Relaxed structures: TaNbCuAl3

A uniaxial stress strained TaNbCuAl3 along [1-100]. Positive strain is tensile. The atoms and the rest of the lattice relaxed, so that the only stress is the imposed one.

TaNbCuAl3 (R3m), relaxed in vdW-DF3-opt2 (Quantum ESPRESSO):
{"group": "R3m", "cell": {"a": 5.109, "c": 11.873}, "sites": [["Al", "9b", 0.1667, 0.3334, 0.8334], ["Cu", "3a", 0, 0, 0.0001], ["Nb", "3a", 0, 0, 0.6213], ["Ta", "3a", 0, 0, 0.3784]]}

TaNbCuAl3 (R3m), relaxed in HISS (our DFT code):
{"group": "R3m", "cell": {"a": 5.096, "c": 11.889}, "sites": [["Al", "9b", 0.1667, 0.3334, 0.8334], ["Cu", "3a", 0, 0, 0.0001], ["Nb", "3a", 0, 0, 0.6223], ["Ta", "3a", 0, 0, 0.3776]]}

TaNbCuAl3 (R3m), -2% uniaxial strain along [1-100], relaxed in r2SCAN (our DFT code):
{"group": "Cm", "cell": {"a": 8.471, "b": 5.133, "c": 4.917, "beta": 123.97}, "sites": [["Al", "2a", 0.0001, 0, 0.4999], ["Al", "4b", 0.25, 0.2501, 0.0002], ["Cu", "2a", 0.4996, 0.5, 0.9997], ["Nb", "2a", 0.3789, 0, 0.6225], ["Ta", "2a", 0.1215, 0.5, 0.3775]]}

TaNbCuAl3 (R3m), -2% uniaxial strain along [1-100], relaxed in PBEsol (our DFT code):
{"group": "Cm", "cell": {"a": 8.437, "b": 5.116, "c": 4.898, "beta": 123.94}, "sites": [["Al", "2a", 0.0001, 0, 0.4999], ["Al", "4b", 0.2499, 0.25, 0.0002], ["Cu", "2a", 0.4996, 0.5, 0.9997], ["Nb", "2a", 0.3791, 0, 0.6226], ["Ta", "2a", 0.1213, 0.5, 0.3773]]}

TaNbCuAl3 (R3m), -2% uniaxial strain along [1-100], relaxed in HISS (our DFT code):
{"group": "Cm", "cell": {"a": 8.464, "b": 5.114, "c": 4.909, "beta": 124.12}, "sites": [["Al", "2a", 0.0001, 0, 0.4999], ["Al", "4b", 0.25, 0.2501, 0.0002], ["Cu", "2a", 0.4997, 0.5, 0.9997], ["Nb", "2a", 0.378, 0, 0.6234], ["Ta", "2a", 0.1223, 0.5, 0.3766]]}

TaNbCuAl3 (R3m), -2% uniaxial strain along [1-100], relaxed in HSE06 (VASP):
{"group": "Cm", "cell": {"a": 8.476, "b": 5.126, "c": 4.917, "beta": 124.08}, "sites": [["Al", "2a", 0.0001, 0, 0.4999], ["Al", "4b", 0.25, 0.25, 0.0002], ["Cu", "2a", 0.4997, 0.5, 0.9997], ["Nb", "2a", 0.3783, 0, 0.6232], ["Ta", "2a", 0.122, 0.5, 0.3768]]}

TaNbCuAl3 (R3m), -1% uniaxial strain along [1-100], relaxed in r2SCAN (our DFT code):
{"group": "Cm", "cell": {"a": 8.463, "b": 5.124, "c": 4.93, "beta": 123.41}, "sites": [["Al", "2a", 0.5, 0.5, 0.4999], ["Al", "4b", 0.25, 0.2501, 0.0001], ["Cu", "2a", 0.4997, 0.5, 0.9999], ["Nb", "2a", 0.3788, 0, 0.6219], ["Ta", "2a", 0.1216, 0.5, 0.378]]}

TaNbCuAl3 (R3m), -1% uniaxial strain along [1-100], relaxed in PBEsol (our DFT code):
{"group": "Cm", "cell": {"a": 8.43, "b": 5.107, "c": 4.91, "beta": 123.38}, "sites": [["Al", "2a", 0, 0, 0.4999], ["Al", "4b", 0.25, 0.25, 0.0001], ["Cu", "2a", 0.4997, 0.5, 0.9999], ["Nb", "2a", 0.3789, 0, 0.6219], ["Ta", "2a", 0.1214, 0.5, 0.378]]}

TaNbCuAl3 (R3m), -1% uniaxial strain along [1-100], relaxed in HISS (our DFT code):
{"group": "Cm", "cell": {"a": 8.459, "b": 5.105, "c": 4.922, "beta": 123.58}, "sites": [["Al", "2a", 0.5, 0.5, 0.4999], ["Al", "4b", 0.25, 0.2501, 0.0001], ["Cu", "2a", 0.4998, 0.5, 0.9999], ["Nb", "2a", 0.3779, 0, 0.6229], ["Ta", "2a", 0.1223, 0.5, 0.377]]}

TaNbCuAl3 (R3m), -1% uniaxial strain along [1-100], relaxed in HSE06 (VASP):
{"group": "Cm", "cell": {"a": 8.47, "b": 5.116, "c": 4.929, "beta": 123.54}, "sites": [["Al", "2a", 0, 0, 0.4999], ["Al", "4b", 0.25, 0.25, 0.0001], ["Cu", "2a", 0.4998, 0.5, 0.9999], ["Nb", "2a", 0.3782, 0, 0.6227], ["Ta", "2a", 0.122, 0.5, 0.3773]]}

TaNbCuAl3 (R3m), +1% uniaxial strain along [1-100], relaxed in r2SCAN (our DFT code):
{"group": "Cm", "cell": {"a": 8.453, "b": 5.106, "c": 4.955, "beta": 122.33}, "sites": [["Al", "2a", 0.4998, 0.5, 0.4999], ["Al", "4b", 0.25, 0.2501, 0], ["Cu", "2a", 0, 0, 0.0004], ["Nb", "2a", 0.3785, 0, 0.6209], ["Ta", "2a", 0.1216, 0.5, 0.3787]]}

TaNbCuAl3 (R3m), +1% uniaxial strain along [1-100], relaxed in PBEsol (our DFT code):
{"group": "Cm", "cell": {"a": 8.417, "b": 5.089, "c": 4.935, "beta": 122.28}, "sites": [["Al", "2a", 0.4998, 0.5, 0.5], ["Al", "4b", 0.25, 0.2501, 0], ["Cu", "2a", 0, 0, 0.0004], ["Nb", "2a", 0.3786, 0, 0.6208], ["Ta", "2a", 0.1215, 0.5, 0.3788]]}

TaNbCuAl3 (R3m), +1% uniaxial strain along [1-100], relaxed in HISS (our DFT code):
{"group": "Cm", "cell": {"a": 8.449, "b": 5.087, "c": 4.949, "beta": 122.51}, "sites": [["Al", "2a", 0.4999, 0.5, 0.4999], ["Al", "4b", 0.25, 0.2501, 0], ["Cu", "2a", 0, 0, 0.0003], ["Nb", "2a", 0.3775, 0, 0.6217], ["Ta", "2a", 0.1225, 0.5, 0.3781]]}

TaNbCuAl3 (R3m), +1% uniaxial strain along [1-100], relaxed in HSE06 (VASP):
{"group": "Cm", "cell": {"a": 8.458, "b": 5.098, "c": 4.956, "beta": 122.46}, "sites": [["Al", "2a", 0.4999, 0.5, 0.5], ["Al", "4b", 0.25, 0.2501, 0], ["Cu", "2a", 0, 0, 0.0003], ["Nb", "2a", 0.3778, 0, 0.6214], ["Ta", "2a", 0.1222, 0.5, 0.3784]]}

TaNbCuAl3 (R3m), +2% uniaxial strain along [1-100], relaxed in r2SCAN (our DFT code):
{"group": "Cm", "cell": {"a": 8.449, "b": 5.098, "c": 4.969, "beta": 121.8}, "sites": [["Al", "2a", 0.4998, 0.5, 0.4999], ["Al", "4b", 0.25, 0.2501, 0], ["Cu", "2a", 0.0001, 0, 0.0006], ["Nb", "2a", 0.3784, 0, 0.6204], ["Ta", "2a", 0.1216, 0.5, 0.379]]}

TaNbCuAl3 (R3m), +2% uniaxial strain along [1-100], relaxed in PBEsol (our DFT code):
{"group": "Cm", "cell": {"a": 8.412, "b": 5.081, "c": 4.948, "beta": 121.74}, "sites": [["Al", "2a", 0.4997, 0.5, 0.5], ["Al", "4b", 0.25, 0.2501, 0.9999], ["Cu", "2a", 0.0002, 0, 0.0007], ["Nb", "2a", 0.3785, 0, 0.6204], ["Ta", "2a", 0.1215, 0.5, 0.379]]}

TaNbCuAl3 (R3m), +2% uniaxial strain along [1-100], relaxed in vdW-DF3-opt2 (Quantum ESPRESSO):
{"group": "Cm", "cell": {"a": 8.437, "b": 5.092, "c": 4.962, "beta": 121.78}, "sites": [["Al", "2a", 0.4998, 0.5, 0.5], ["Al", "4b", 0.25, 0.2501, 0.9999], ["Cu", "2a", 0.0002, 0, 0.0006], ["Nb", "2a", 0.3784, 0, 0.6204], ["Ta", "2a", 0.1216, 0.5, 0.3791]]}

TaNbCuAl3 (R3m), +2% uniaxial strain along [1-100], relaxed in HISS (our DFT code):
{"group": "Cm", "cell": {"a": 8.441, "b": 5.081, "c": 4.962, "beta": 121.97}, "sites": [["Al", "2a", 0.4998, 0.5, 0.4999], ["Al", "4b", 0.2501, 0.2501, 0], ["Cu", "2a", 0.0002, 0, 0.0005], ["Nb", "2a", 0.3774, 0, 0.621], ["Ta", "2a", 0.1226, 0.5, 0.3786]]}

TaNbCuAl3 (R3m), +2% uniaxial strain along [1-100], relaxed in HSE06 (VASP):
{"group": "Cm", "cell": {"a": 8.45, "b": 5.092, "c": 4.969, "beta": 121.9}, "sites": [["Al", "2a", 0.4998, 0.5, 0.5], ["Al", "4b", 0.2501, 0.2501, 0.9999], ["Cu", "2a", 0.0002, 0, 0.0005], ["Nb", "2a", 0.3777, 0, 0.6207], ["Ta", "2a", 0.1223, 0.5, 0.3789]]}

TaNbCuAl3 (R3m), +2% uniaxial strain along [1-100], other dimensions held, relaxed in r2SCAN (our DFT code):
{"group": "Cm", "cell": {"a": 8.478, "b": 5.115, "c": 4.978, "beta": 121.95}, "sites": [["Al", "2a", 0.4998, 0.5, 0.4999], ["Al", "4b", 0.25, 0.2501, 0], ["Cu", "2a", 0.0001, 0, 0.0006], ["Nb", "2a", 0.3785, 0, 0.6205], ["Ta", "2a", 0.1215, 0.5, 0.379]]}

TaNbCuAl3 (R3m), +2% uniaxial strain along [1-100], other dimensions held, relaxed in PBEsol (our DFT code):
{"group": "Cm", "cell": {"a": 8.443, "b": 5.098, "c": 4.958, "beta": 121.9}, "sites": [["Al", "2a", 0.4998, 0.5, 0.5], ["Al", "4b", 0.25, 0.2501, 0.9999], ["Cu", "2a", 0.0001, 0, 0.0006], ["Nb", "2a", 0.3786, 0, 0.6205], ["Ta", "2a", 0.1214, 0.5, 0.379]]}

TaNbCuAl3 (R3m), +2% uniaxial strain along [1-100], other dimensions held, relaxed in HISS (our DFT code):
{"group": "Cm", "cell": {"a": 8.474, "b": 5.095, "c": 4.97, "beta": 122.12}, "sites": [["Al", "2a", 0.4998, 0.5, 0.4999], ["Al", "4b", 0.25, 0.2501, 0], ["Cu", "2a", 0.0001, 0, 0.0004], ["Nb", "2a", 0.3775, 0, 0.6212], ["Ta", "2a", 0.1225, 0.5, 0.3785]]}

TaNbCuAl3 (R3m), +2% uniaxial strain along [1-100], other dimensions held, relaxed in HSE06 (VASP):
{"group": "Cm", "cell": {"a": 8.485, "b": 5.107, "c": 4.978, "beta": 122.08}, "sites": [["Al", "2a", 0.4998, 0.5, 0.5], ["Al", "4b", 0.25, 0.2501, 0], ["Cu", "2a", 0.0001, 0, 0.0004], ["Nb", "2a", 0.3777, 0, 0.6209], ["Ta", "2a", 0.1222, 0.5, 0.3788]]}
